Relaxed structures from a DFT study of SiMe3(NEt2) adsorbed on bare TiN(100)

They can include metastable forms and reference structures, such as a clean host or a free molecule. Learned potentials proposed many of the starting structures, and made any amorphous part.

A slab (C7H19N53SiTi52), relaxed in r2SCAN+rVV10 with the first 52 atoms held:
132
Lattice="10.77 0 0 0 10.77 0 0 0 27" pbc="T T F"
N 0 0 5
Ti 2.071 0.414 5
N 4.142 0.828 5
Ti 6.213 1.243 5
N 8.285 1.657 5
Ti 10.356 2.071 5
N 1.657 2.485 5
Ti 3.728 2.9 5
N 5.799 3.314 5
Ti 7.87 3.728 5
N 9.941 4.142 5
Ti 1.243 4.557 5
N 3.314 4.971 5
Ti 5.385 5.385 5
N 7.456 5.799 5
Ti 9.527 6.213 5
N 0.828 6.628 5
Ti 2.9 7.042 5
N 4.971 7.456 5
Ti 7.042 7.87 5
N 9.113 8.285 5
Ti 0.414 8.699 5
N 2.485 9.113 5
Ti 4.557 9.527 5
N 6.628 9.941 5
Ti 8.699 10.356 5
Ti 0 0 7.112
N 2.071 0.414 7.112
Ti 4.142 0.828 7.112
N 6.213 1.243 7.112
Ti 8.285 1.657 7.112
N 10.356 2.071 7.112
Ti 1.657 2.485 7.112
N 3.728 2.9 7.112
Ti 5.799 3.314 7.112
N 7.87 3.728 7.112
Ti 9.941 4.142 7.112
N 1.243 4.557 7.112
Ti 3.314 4.971 7.112
N 5.385 5.385 7.112
Ti 7.456 5.799 7.112
N 9.527 6.213 7.112
Ti 0.828 6.628 7.112
N 2.9 7.042 7.112
Ti 4.971 7.456 7.112
N 7.042 7.87 7.112
Ti 9.113 8.285 7.112
N 0.414 8.699 7.112
Ti 2.485 9.113 7.112
N 4.557 9.527 7.112
Ti 6.628 9.941 7.112
N 8.699 10.356 7.112
N -0.001 -0.001 9.234
Ti 2.068 0.413 9.224
N 4.142 0.828 9.24
Ti 6.215 1.24 9.222
N 8.284 1.657 9.239
Ti 10.357 2.064 9.224
N 1.657 2.485 9.239
Ti 3.728 2.899 9.221
N 5.799 3.313 9.239
Ti 7.869 3.734 9.224
N 9.94 4.142 9.239
Ti 1.241 4.556 9.22
N 3.314 4.971 9.239
Ti 5.39 5.386 9.224
N 7.456 5.801 9.235
Ti 9.522 6.219 9.23
N 0.827 6.628 9.237
Ti 2.897 7.04 9.22
N 4.972 7.456 9.235
Ti 7.048 7.871 9.231
N 9.113 8.285 9.246
Ti 0.408 8.702 9.226
N 2.486 9.112 9.236
Ti 4.562 9.529 9.221
N 6.63 9.941 9.238
Ti 8.7 10.351 9.232
Ti 4.143 0.828 11.23
Ti 8.281 1.661 11.225
Ti 1.657 2.485 11.23
Ti 5.799 3.313 11.23
Ti 9.944 4.136 11.226
Ti 3.313 4.971 11.229
Ti 7.452 5.8 11.243
Ti 0.831 6.629 11.229
Ti 4.965 7.455 11.22
Ti 2.49 9.111 11.222
Ti 6.623 9.939 11.241
Ti 0.003 10.769 11.242
Ti 9.12 8.295 11.26
N 2.075 0.414 11.383
N 6.211 1.245 11.385
N 10.355 2.074 11.383
N 3.727 2.899 11.384
N 7.87 3.726 11.383
N 1.243 4.555 11.387
N 5.38 5.385 11.384
N 9.531 6.212 11.37
N 2.9 7.042 11.387
N 7.04 7.871 11.37
N 0.421 8.696 11.365
N 4.554 9.525 11.382
N 8.695 10.36 11.373
H 10.056 0.152 13.495
H 8.28 5.934 13.498
H 10.338 6.591 13.706
H 7.355 9.913 13.66
H 6.529 6.172 13.774
H 0.815 10.029 13.778
H 5.89 8.923 13.871
H 0.741 7.829 14.102
C 7.518 6.201 14.242
C 10.74 10.528 14.258
C 6.792 9.29 14.367
C 10.605 7.331 14.469
N 9.534 8.332 14.528
H 0.359 0.611 14.818
H 7.539 5.418 15.005
Si 7.894 7.888 14.97
C 9.969 9.584 15.169
H 6.471 9.94 15.186
H 9.087 10.115 15.541
H 1.013 5.956 15.646
C 0.142 6.603 15.775
H 10.072 5.975 16.079
H 10.576 9.361 16.058
H 0.359 7.296 16.59
C 7.642 7.778 16.828
H 6.585 7.598 17.046
H 8.215 6.965 17.279
H 7.92 8.706 17.334

A slab (C7H19N53SiTi52), relaxed in r2SCAN+rVV10 with the first 52 atoms held:
132
Lattice="10.77 0 0 0 10.77 0 0 0 27" pbc="T T F"
N 0 0 5
Ti 2.071 0.414 5
N 4.142 0.828 5
Ti 6.213 1.243 5
N 8.285 1.657 5
Ti 10.356 2.071 5
N 1.657 2.485 5
Ti 3.728 2.9 5
N 5.799 3.314 5
Ti 7.87 3.728 5
N 9.941 4.142 5
Ti 1.243 4.557 5
N 3.314 4.971 5
Ti 5.385 5.385 5
N 7.456 5.799 5
Ti 9.527 6.213 5
N 0.828 6.628 5
Ti 2.9 7.042 5
N 4.971 7.456 5
Ti 7.042 7.87 5
N 9.113 8.285 5
Ti 0.414 8.699 5
N 2.485 9.113 5
Ti 4.557 9.527 5
N 6.628 9.941 5
Ti 8.699 10.356 5
Ti 0 0 7.112
N 2.071 0.414 7.112
Ti 4.142 0.828 7.112
N 6.213 1.243 7.112
Ti 8.285 1.657 7.112
N 10.356 2.071 7.112
Ti 1.657 2.485 7.112
N 3.728 2.9 7.112
Ti 5.799 3.314 7.112
N 7.87 3.728 7.112
Ti 9.941 4.142 7.112
N 1.243 4.557 7.112
Ti 3.314 4.971 7.112
N 5.385 5.385 7.112
Ti 7.456 5.799 7.112
N 9.527 6.213 7.112
Ti 0.828 6.628 7.112
N 2.9 7.042 7.112
Ti 4.971 7.456 7.112
N 7.042 7.87 7.112
Ti 9.113 8.285 7.112
N 0.414 8.699 7.112
Ti 2.485 9.113 7.112
N 4.557 9.527 7.112
Ti 6.628 9.941 7.112
N 8.699 10.356 7.112
N 0 0 9.239
Ti 2.071 0.414 9.22
N 4.143 0.827 9.236
Ti 6.215 1.241 9.218
N 8.285 1.658 9.239
Ti 10.356 2.071 9.221
N 1.657 2.486 9.238
Ti 3.727 2.904 9.22
N 5.799 3.316 9.235
Ti 7.869 3.735 9.225
N 9.941 4.143 9.24
Ti 1.243 4.558 9.223
N 3.314 4.973 9.235
Ti 5.387 5.396 9.233
N 7.455 5.799 9.237
Ti 9.52 6.213 9.226
N 0.829 6.628 9.24
Ti 2.91 7.043 9.229
Ti 7.033 7.862 9.236
N 9.112 8.283 9.238
Ti 0.417 8.699 9.222
N 2.486 9.112 9.235
Ti 4.558 9.517 9.223
N 6.628 9.939 9.236
Ti 8.7 10.354 9.219
N 4.971 7.456 9.255
Ti 0 0 11.23
Ti 4.143 0.832 11.221
Ti 8.285 1.657 11.229
Ti 1.659 2.484 11.229
Ti 5.802 3.302 11.219
Ti 9.943 4.141 11.231
Ti 3.311 4.965 11.228
Ti 7.458 5.8 11.25
Ti 0.827 6.628 11.228
Ti 9.118 8.288 11.225
Ti 2.484 9.117 11.227
Ti 6.631 9.945 11.223
Ti 4.961 7.461 11.294
N 2.073 0.416 11.387
N 6.214 1.241 11.386
N 10.357 2.071 11.384
N 3.729 2.897 11.382
N 7.872 3.722 11.382
N 1.242 4.555 11.389
N 5.384 5.378 11.359
N 9.531 6.215 11.386
N 2.894 7.042 11.378
N 7.044 7.876 11.383
N 0.414 8.7 11.387
N 4.558 9.534 11.352
N 8.701 10.357 11.383
H 4.349 4.986 13.48
H 6.535 5.453 13.502
H 8.052 6.377 13.714
H 3.134 8.983 13.738
H 7.34 9.223 13.772
H 4.739 9.661 13.87
H 2.692 6.852 14.002
C 7.161 5.99 14.222
N 4.607 7.607 14.264
C 4.048 8.97 14.354
C 3.935 5.178 14.474
H 3.052 4.553 14.617
C 3.557 6.638 14.64
C 7.173 8.981 14.826
H 7.505 5.255 14.955
Si 6.202 7.397 15.017
H 4.691 4.851 15.192
H 8.162 8.837 15.271
H 6.717 9.845 15.312
H 3.225 10.478 15.64
H 3.236 6.797 15.679
C 3.686 9.493 15.742
H 2.975 8.85 16.26
H 4.568 9.605 16.374
C 6.043 7.004 16.847
H 5.477 6.087 17.025
H 7.039 6.855 17.273
H 5.559 7.804 17.41

A slab (C7H19N53SiTi52), relaxed in r2SCAN+rVV10 with the first 52 atoms held:
132
Lattice="10.77 0 0 0 10.77 0 0 0 27" pbc="T T F"
N 0 0 5
Ti 2.071 0.414 5
N 4.142 0.828 5
Ti 6.213 1.243 5
N 8.285 1.657 5
Ti 10.356 2.071 5
N 1.657 2.485 5
Ti 3.728 2.9 5
N 5.799 3.314 5
Ti 7.87 3.728 5
N 9.941 4.142 5
Ti 1.243 4.557 5
N 3.314 4.971 5
Ti 5.385 5.385 5
N 7.456 5.799 5
Ti 9.527 6.213 5
N 0.828 6.628 5
Ti 2.9 7.042 5
N 4.971 7.456 5
Ti 7.042 7.87 5
N 9.113 8.285 5
Ti 0.414 8.699 5
N 2.485 9.113 5
Ti 4.557 9.527 5
N 6.628 9.941 5
Ti 8.699 10.356 5
Ti 0 0 7.112
N 2.071 0.414 7.112
Ti 4.142 0.828 7.112
N 6.213 1.243 7.112
Ti 8.285 1.657 7.112
N 10.356 2.071 7.112
Ti 1.657 2.485 7.112
N 3.728 2.9 7.112
Ti 5.799 3.314 7.112
N 7.87 3.728 7.112
Ti 9.941 4.142 7.112
N 1.243 4.557 7.112
Ti 3.314 4.971 7.112
N 5.385 5.385 7.112
Ti 7.456 5.799 7.112
N 9.527 6.213 7.112
Ti 0.828 6.628 7.112
N 2.9 7.042 7.112
Ti 4.971 7.456 7.112
N 7.042 7.87 7.112
Ti 9.113 8.285 7.112
N 0.414 8.699 7.112
Ti 2.485 9.113 7.112
N 4.557 9.527 7.112
Ti 6.628 9.941 7.112
N 8.699 10.356 7.112
Ti 2.07 0.412 9.222
N 4.142 0.828 9.238
Ti 6.214 1.244 9.22
N 8.285 1.657 9.238
Ti 10.357 2.067 9.222
N 1.657 2.485 9.239
Ti 3.728 2.9 9.221
N 5.8 3.315 9.239
Ti 7.869 3.736 9.223
N 9.941 4.144 9.236
Ti 1.242 4.558 9.221
N 3.315 4.971 9.239
Ti 5.391 5.386 9.225
N 7.457 5.801 9.236
Ti 9.523 6.225 9.236
N 0.826 6.627 9.236
Ti 2.895 7.039 9.222
N 4.972 7.455 9.236
Ti 7.054 7.867 9.234
Ti 0.405 8.695 9.23
N 2.484 9.111 9.237
Ti 4.558 9.527 9.218
N 6.629 9.941 9.235
Ti 8.702 10.346 9.225
N 0 10.768 9.234
N 9.113 8.285 9.253
Ti 0.002 0.004 11.229
Ti 4.142 0.827 11.229
Ti 8.284 1.659 11.224
Ti 1.658 2.485 11.229
Ti 5.799 3.313 11.231
Ti 9.945 4.134 11.221
Ti 3.315 4.971 11.23
Ti 7.462 5.795 11.244
Ti 0.827 6.618 11.235
Ti 4.965 7.453 11.222
Ti 2.494 9.112 11.222
Ti 6.62 9.946 11.222
Ti 9.107 8.302 11.295
N 2.073 0.412 11.389
N 6.212 1.244 11.387
N 10.356 2.071 11.389
N 3.729 2.898 11.384
N 7.872 3.725 11.382
N 1.244 4.551 11.383
N 5.382 5.383 11.385
N 9.532 6.211 11.377
N 2.901 7.041 11.385
N 7.035 7.873 11.37
N 0.42 8.697 11.356
N 4.556 9.527 11.384
N 8.695 10.365 11.365
H 7.38 6.523 13.512
H 0.757 7.17 13.643
H 0.387 9.197 13.643
H 6.413 8.435 13.683
H 10.089 10.592 13.729
H 8.429 5.108 13.802
H 7.938 10.429 13.889
H 0.287 5.52 14.086
N 9.171 8.782 14.179
C 10.367 9.653 14.237
C 8.005 6.009 14.252
C 0.305 6.556 14.431
C 6.663 8.882 14.647
C 8.004 9.592 14.597
Si 9.353 7.162 14.878
H 5.89 9.613 14.893
H 7.336 5.694 15.057
H 0.987 6.609 15.284
H 6.628 8.098 15.406
H 0.934 10.751 15.508
C 0.148 10 15.618
H 8.193 10.037 15.584
H 0.595 9.127 16.096
H 10.161 10.407 16.288
C 9.197 7.169 16.751
H 9.24 6.138 17.118
H 8.241 7.584 17.08
H 9.991 7.728 17.247

A slab (C7H19N53SiTi52), relaxed in r2SCAN+rVV10 with the first 52 atoms held:
132
Lattice="10.77 0 0 0 10.77 0 0 0 27" pbc="T T F"
N 0 0 5
Ti 2.071 0.414 5
N 4.142 0.828 5
Ti 6.213 1.243 5
N 8.285 1.657 5
Ti 10.356 2.071 5
N 1.657 2.485 5
Ti 3.728 2.9 5
N 5.799 3.314 5
Ti 7.87 3.728 5
N 9.941 4.142 5
Ti 1.243 4.557 5
N 3.314 4.971 5
Ti 5.385 5.385 5
N 7.456 5.799 5
Ti 9.527 6.213 5
N 0.828 6.628 5
Ti 2.9 7.042 5
N 4.971 7.456 5
Ti 7.042 7.87 5
N 9.113 8.285 5
Ti 0.414 8.699 5
N 2.485 9.113 5
Ti 4.557 9.527 5
N 6.628 9.941 5
Ti 8.699 10.356 5
Ti 0 0 7.112
N 2.071 0.414 7.112
Ti 4.142 0.828 7.112
N 6.213 1.243 7.112
Ti 8.285 1.657 7.112
N 10.356 2.071 7.112
Ti 1.657 2.485 7.112
N 3.728 2.9 7.112
Ti 5.799 3.314 7.112
N 7.87 3.728 7.112
Ti 9.941 4.142 7.112
N 1.243 4.557 7.112
Ti 3.314 4.971 7.112
N 5.385 5.385 7.112
Ti 7.456 5.799 7.112
N 9.527 6.213 7.112
Ti 0.828 6.628 7.112
N 2.9 7.042 7.112
Ti 4.971 7.456 7.112
N 7.042 7.87 7.112
Ti 9.113 8.285 7.112
N 0.414 8.699 7.112
Ti 2.485 9.113 7.112
N 4.557 9.527 7.112
Ti 6.628 9.941 7.112
N 8.699 10.356 7.112
Ti 2.071 0.411 9.219
N 4.142 0.828 9.237
Ti 6.214 1.241 9.22
N 8.286 1.656 9.234
Ti 10.358 2.067 9.218
N 1.657 2.486 9.238
Ti 3.727 2.9 9.219
N 5.799 3.315 9.237
Ti 7.869 3.735 9.218
N 9.941 4.145 9.232
Ti 1.242 4.563 9.224
N 3.314 4.972 9.239
Ti 5.387 5.388 9.222
N 7.457 5.802 9.235
Ti 9.528 6.228 9.236
N 0.827 6.629 9.234
Ti 2.892 7.041 9.224
N 4.972 7.457 9.241
Ti 7.054 7.87 9.238
Ti 0.403 8.691 9.238
N 2.484 9.111 9.239
Ti 4.561 9.527 9.221
N 6.629 9.939 9.231
Ti 8.699 10.342 9.227
N 0 10.767 9.238
N 9.113 8.284 9.258
Ti 0.003 0.003 11.229
Ti 4.14 0.83 11.227
Ti 8.287 1.665 11.216
Ti 1.657 2.484 11.228
Ti 5.8 3.313 11.227
Ti 9.943 4.135 11.215
Ti 3.318 4.971 11.229
Ti 7.46 5.79 11.234
Ti 0.831 6.624 11.245
Ti 4.969 7.455 11.229
Ti 2.492 9.116 11.226
Ti 6.619 9.946 11.228
Ti 9.101 8.288 11.308
N 2.073 0.415 11.387
N 6.213 1.248 11.376
N 10.356 2.071 11.387
N 3.729 2.899 11.383
N 7.871 3.724 11.374
N 1.245 4.549 11.379
N 5.383 5.382 11.386
N 9.529 6.206 11.373
N 2.904 7.042 11.383
N 7.035 7.87 11.389
N 0.418 8.706 11.38
N 4.555 9.529 11.388
N 8.7 10.366 11.356
H 7.372 10.505 13.367
H 0.835 7.386 13.496
H 0.571 5.619 13.622
H 7.521 6.092 13.601
H 9.547 10.479 13.824
H 8.635 4.747 13.905
H 0.119 9.368 13.945
H 6.981 8.049 14.104
C 0.508 6.572 14.158
N 9.015 8.494 14.19
C 8.225 5.667 14.326
C 9.931 9.632 14.403
C 7.099 10.159 14.368
H 6.013 10.174 14.466
C 7.62 8.758 14.635
Si 9.55 6.914 14.796
H 1.239 6.528 14.969
H 7.508 0.133 15.054
H 7.626 5.392 15.199
H 7.502 8.55 15.71
C 10.162 10.074 15.846
H 10.702 0.254 15.853
H 10.757 9.352 16.404
H 9.224 10.22 16.385
C 9.643 6.812 16.673
H 9.751 5.757 16.944
H 10.496 7.342 17.098
H 8.738 7.175 17.166

The free adsorbate (C7H19NSi), relaxed in r2SCAN+rVV10:
28
C7H19NSi
Si -1.145 -0.238 -0.019
C -1.665 -0.413 1.775
H -1.438 0.491 2.347
H -1.148 -1.245 2.259
H -2.74 -0.592 1.864
C -2.163 1.141 -0.773
H -1.965 1.238 -1.843
H -3.231 0.95 -0.643
H -1.949 2.106 -0.308
C -1.479 -1.846 -0.91
H -2.545 -2.083 -0.854
H -0.937 -2.685 -0.468
H -1.209 -1.788 -1.966
C 1.513 2.342 -0.813
C 1.034 1.419 0.303
N 0.532 0.142 -0.188
C 1.56 -0.855 -0.441
C 2.007 -1.62 0.803
H 1.912 3.275 -0.406
H 2.301 1.87 -1.401
H 0.689 2.58 -1.487
H 1.848 1.256 1.022
H 0.242 1.924 0.867
H 1.196 -1.564 -1.189
H 2.427 -0.361 -0.896
H 2.359 -0.938 1.58
H 1.177 -2.197 1.217
H 2.819 -2.312 0.569

A slab (C7H19N53SiTi52), relaxed in rev-vdW-DF2 with the first 52 atoms held:
132
Lattice="10.7851 0 0 0 10.7851 0 0 0 27.0378" pbc="T T F"
N 0 0 5.007
Ti 2.074 0.415 5.007
N 4.148 0.829 5.007
Ti 6.222 1.245 5.007
N 8.297 1.659 5.007
Ti 10.37 2.074 5.007
N 1.659 2.489 5.007
Ti 3.733 2.904 5.007
N 5.807 3.319 5.007
Ti 7.881 3.733 5.007
N 9.955 4.148 5.007
Ti 1.245 4.563 5.007
N 3.319 4.978 5.007
Ti 5.393 5.393 5.007
N 7.466 5.807 5.007
Ti 9.54 6.222 5.007
N 0.829 6.637 5.007
Ti 2.904 7.052 5.007
N 4.978 7.466 5.007
Ti 7.052 7.881 5.007
N 9.126 8.297 5.007
Ti 0.415 8.711 5.007
N 2.489 9.126 5.007
Ti 4.563 9.54 5.007
N 6.637 9.955 5.007
Ti 8.711 10.37 5.007
Ti 0 0 7.122
N 2.074 0.415 7.122
Ti 4.148 0.829 7.122
N 6.222 1.245 7.122
Ti 8.297 1.659 7.122
N 10.37 2.074 7.122
Ti 1.659 2.489 7.122
N 3.733 2.904 7.122
Ti 5.807 3.319 7.122
N 7.881 3.733 7.122
Ti 9.955 4.148 7.122
N 1.245 4.563 7.122
Ti 3.319 4.978 7.122
N 5.393 5.393 7.122
Ti 7.466 5.807 7.122
N 9.54 6.222 7.122
Ti 0.829 6.637 7.122
N 2.904 7.052 7.122
Ti 4.978 7.466 7.122
N 7.052 7.881 7.122
Ti 9.126 8.297 7.122
N 0.415 8.711 7.122
Ti 2.489 9.126 7.122
N 4.563 9.54 7.122
Ti 6.637 9.955 7.122
N 8.711 10.37 7.122
N -0.001 -0.001 9.247
Ti 2.071 0.414 9.233
Ti 6.223 1.242 9.231
Ti 10.371 2.069 9.233
Ti 3.733 2.904 9.23
Ti 7.88 3.738 9.233
Ti 1.243 4.562 9.23
Ti 5.396 5.393 9.233
N 7.466 5.808 9.247
Ti 9.536 6.226 9.239
Ti 2.902 7.051 9.229
N 4.978 7.467 9.249
Ti 7.056 7.882 9.238
Ti 0.41 8.713 9.234
Ti 4.567 9.542 9.23
N 6.638 9.955 9.25
Ti 8.712 10.367 9.24
N 4.148 0.83 9.253
N 8.296 1.659 9.252
N 1.659 2.488 9.253
N 5.807 3.318 9.253
N 9.955 4.148 9.252
N 3.319 4.978 9.253
N 0.828 6.637 9.251
N 9.126 8.297 9.256
N 2.489 9.125 9.25
Ti 4.148 0.829 11.245
Ti 8.293 1.663 11.241
Ti 1.659 2.489 11.245
Ti 5.807 3.317 11.245
Ti 9.957 4.143 11.242
Ti 3.317 4.978 11.245
Ti 0.832 6.637 11.244
Ti 4.973 7.466 11.236
Ti 2.492 9.124 11.238
Ti 7.462 5.808 11.253
Ti 9.131 8.304 11.263
Ti 6.633 9.953 11.252
Ti 0.002 10.784 11.253
N 2.077 0.414 11.398
N 6.22 1.246 11.399
N 10.37 2.076 11.397
N 3.733 2.903 11.398
N 7.881 3.732 11.397
N 1.244 4.562 11.401
N 5.389 5.393 11.399
N 9.544 6.222 11.39
N 2.903 7.052 11.401
N 7.05 7.882 11.386
N 0.42 8.709 11.384
N 4.561 9.539 11.397
N 8.708 10.374 11.39
H 8.255 6.022 13.519
H 10.075 0.104 13.584
H 7.368 9.887 13.694
H 6.513 6.17 13.95
H 10.313 6.583 13.86
H 0.845 10.035 13.904
H 5.877 8.944 14.024
H 0.737 7.825 14.173
C 7.543 6.226 14.339
C 10.769 10.537 14.37
C 6.816 9.317 14.464
C 10.627 7.338 14.602
N 9.564 8.346 14.71
H 0.359 0.639 14.902
H 7.664 5.412 15.071
Si 7.904 7.91 15.103
C 10.015 9.609 15.321
H 6.544 10.025 15.263
H 1.075 5.95 15.729
H 9.134 10.151 15.705
C 0.223 6.626 15.904
H 10.647 9.405 16.208
H 10.172 6.021 16.285
H 0.516 7.336 16.692
C 7.591 7.78 16.961
H 6.521 7.597 17.151
H 8.158 6.956 17.418
H 7.861 8.71 17.486

A slab (C7H19N53SiTi52), relaxed in vdW-DF2 with the first 52 atoms held:
132
Lattice="11.0371 0 0 0 11.0371 0 0 0 27.6696" pbc="T T F"
N 0 0 5.124
Ti 2.122 0.424 5.124
N 4.245 0.849 5.124
Ti 6.367 1.274 5.124
N 8.491 1.698 5.124
Ti 10.613 2.122 5.124
N 1.698 2.547 5.124
Ti 3.821 2.972 5.124
N 5.943 3.396 5.124
Ti 8.065 3.821 5.124
N 10.188 4.245 5.124
Ti 1.274 4.67 5.124
N 3.396 5.094 5.124
Ti 5.519 5.519 5.124
N 7.641 5.943 5.124
Ti 9.763 6.367 5.124
N 0.849 6.792 5.124
Ti 2.972 7.217 5.124
N 5.094 7.641 5.124
Ti 7.217 8.065 5.124
N 9.339 8.491 5.124
Ti 0.424 8.915 5.124
N 2.547 9.339 5.124
Ti 4.67 9.763 5.124
N 6.792 10.188 5.124
Ti 8.915 10.613 5.124
Ti 0 0 7.288
N 2.122 0.424 7.288
Ti 4.245 0.849 7.288
N 6.367 1.274 7.288
Ti 8.491 1.698 7.288
N 10.613 2.122 7.288
Ti 1.698 2.547 7.288
N 3.821 2.972 7.288
Ti 5.943 3.396 7.288
N 8.065 3.821 7.288
Ti 10.188 4.245 7.288
N 1.274 4.67 7.288
Ti 3.396 5.094 7.288
N 5.519 5.519 7.288
Ti 7.641 5.943 7.288
N 9.763 6.367 7.288
Ti 0.849 6.792 7.288
N 2.972 7.217 7.288
Ti 5.094 7.641 7.288
N 7.217 8.065 7.288
Ti 9.339 8.491 7.288
N 0.424 8.915 7.288
Ti 2.547 9.339 7.288
N 4.67 9.763 7.288
Ti 6.792 10.188 7.288
N 8.915 10.613 7.288
Ti 6.367 1.274 9.448
Ti 3.82 2.972 9.449
Ti 8.065 3.823 9.45
Ti 1.273 4.669 9.449
Ti 2.971 7.216 9.449
Ti 4.671 9.764 9.448
N 0 0 9.475
Ti 2.12 0.424 9.452
N 4.245 0.849 9.481
N 8.49 1.699 9.48
Ti 10.613 2.119 9.451
N 1.698 2.547 9.481
N 5.943 3.396 9.481
N 10.188 4.245 9.48
N 3.396 5.094 9.482
Ti 5.519 5.519 9.451
N 7.641 5.943 9.475
Ti 9.762 6.37 9.454
N 0.849 6.792 9.478
N 5.094 7.641 9.48
Ti 7.218 8.065 9.455
N 9.339 8.49 9.477
Ti 0.423 8.916 9.453
N 2.547 9.339 9.479
N 6.792 10.189 9.478
Ti 8.916 10.611 9.453
Ti -0.001 -0.001 11.518
Ti 4.245 0.849 11.517
Ti 8.488 1.7 11.514
Ti 1.698 2.547 11.517
Ti 5.942 3.395 11.517
Ti 10.19 4.242 11.514
Ti 3.395 5.094 11.518
Ti 7.638 5.941 11.516
Ti 0.849 6.793 11.514
Ti 5.093 7.641 11.515
Ti 9.34 8.495 11.516
Ti 2.551 9.339 11.512
Ti 6.789 10.19 11.515
N 9.765 6.368 11.649
N 7.216 8.066 11.649
N 0.425 8.914 11.644
N 8.912 10.614 11.647
N 2.123 0.424 11.655
N 6.366 1.274 11.654
N 10.611 2.123 11.654
N 3.82 2.971 11.654
N 8.066 3.82 11.652
N 1.273 4.669 11.656
N 5.518 5.519 11.656
N 2.971 7.217 11.656
N 4.669 9.763 11.653
H 8.355 6.238 14.056
H 7.093 9.203 14.226
H 0.614 10.414 14.324
H 9.972 11.001 14.298
H 10.677 6.79 14.406
H 0.798 8.093 14.563
C 10.83 10.788 14.943
C 8.052 6.22 15.108
C 0.033 7.529 15.111
H 6.987 5.969 15.152
C 7.095 9.17 15.32
H 0.124 0.687 15.403
N 9.974 8.458 15.479
H 8.604 5.408 15.591
H 6.084 8.906 15.647
H 7.309 10.177 15.688
H 1.526 6.17 15.931
Si 8.364 7.899 15.926
C 10.436 9.76 16.024
C 0.699 6.788 16.294
H 9.637 10.193 16.634
H 0.248 9.609 16.706
H 11.02 6.135 16.799
H 1.1 7.487 17.032
C 8.157 7.711 17.806
H 7.14 7.394 18.058
H 8.848 6.964 18.209
H 8.345 8.652 18.331
